Relaxed surfaces of Ga7K8MnO20H4 (P1)

Miller indices refer to the conventional cell with roughly a = 5.6 Å, b = 5.6 Å, c = 18.2 Å, alpha = 89.6°, beta = 89.1°, gamma = 89.8°. A slab's termination, or an adsorbate's site, needn't be the most stable one. Unless it was free, the lattice is the bulk crystal's, which may come from another functional.

A (001) slab (7 Ga, 4 H, 8 K, 1 Mn and 20 O atoms), relaxed in r2SCAN with the first 19 atoms held:
40
Lattice="5.593 0 0 -0.0116 5.5965 0 0 0 32.9533" pbc="T T F"
Ga 5.569 2.597 12.165
O 4.828 1.202 13.082
O 0.665 3.944 13.205
K 2.913 2.804 14.129
Ga 0.015 5.449 14.056
O 1.543 0.628 14.781
O 4.332 4.832 15.236
K 0.111 2.649 15.945
Ga 2.824 0.01 15.952
O 3.471 1.499 16.839
O 2.044 4.288 16.986
Ga 2.721 2.819 17.88
K 5.436 5.474 17.9
O 1.236 2.044 18.669
O 4.02 3.449 19.019
K 2.67 0.014 19.784
Ga 5.521 2.697 19.795
O 4.859 1.245 20.721
O 0.692 4.061 20.769
O 0.376 1.008 7.821
O 5.148 4.129 7.972
K 2.953 2.254 8.805
Mn 0.189 5.345 8.775
O 1.622 4.917 9.357
O 4.788 0.137 9.969
H 4.376 4.035 10.747
O 1.425 2.128 11.103
O 4.073 3.247 11.226
H 2.159 2.74 11.266
K 2.629 5.554 11.965
K 2.819 2.741 21.648
Ga 5.563 5.473 21.721
O 1.429 0.627 22.599
O 4.169 4.763 22.689
Ga 2.792 5.544 23.602
K 0.009 2.723 23.821
O 3.477 1.374 24.563
H 2.879 2.124 24.688
O 2.169 4.107 24.651
H 2.247 4.337 25.58

A (001) slab (7 Ga, 4 H, 8 K, 1 Mn and 20 O atoms), relaxed in r2SCAN with the first 20 atoms held:
40
Lattice="5.593 0 0 -0.0116 5.5965 0 0 0 33.0729" pbc="T T F"
O 1.543 0.628 11.83
O 4.332 4.832 12.285
Ga 2.824 0.01 13
K 0.111 2.649 12.993
O 3.471 1.499 13.887
O 2.044 4.288 14.034
Ga 2.721 2.819 14.928
K 5.436 5.474 14.949
O 1.236 2.044 15.717
O 4.02 3.449 16.067
K 2.67 0.014 16.832
Ga 5.521 2.697 16.844
O 4.859 1.245 17.769
O 0.692 4.061 17.818
K 2.817 2.772 18.689
Ga -0.011 5.478 18.771
O 1.462 0.632 19.623
O 4.202 4.783 19.77
Ga 2.807 5.547 20.661
K 5.562 2.66 20.821
H 4.211 3.268 7.361
O 1.273 2.008 8.113
H 2.046 2.591 8.091
O 4.005 3.25 8.3
K 2.697 5.569 9.001
Ga 5.534 2.625 9.224
O 4.802 1.25 10.185
O 0.653 3.99 10.21
Ga 0.008 5.471 11.106
K 2.872 2.819 11.171
H 2.714 2.169 21.534
O 3.36 1.453 21.619
O 2.183 4.099 21.675
H 1.397 4.399 22.156
O 5.291 4.772 22.946
O 0.62 1.614 23.394
K 3.223 2.936 23.998
Mn 0.153 0.236 24.072
O 1.35 5.209 24.892
O 4.511 0.519 25.032
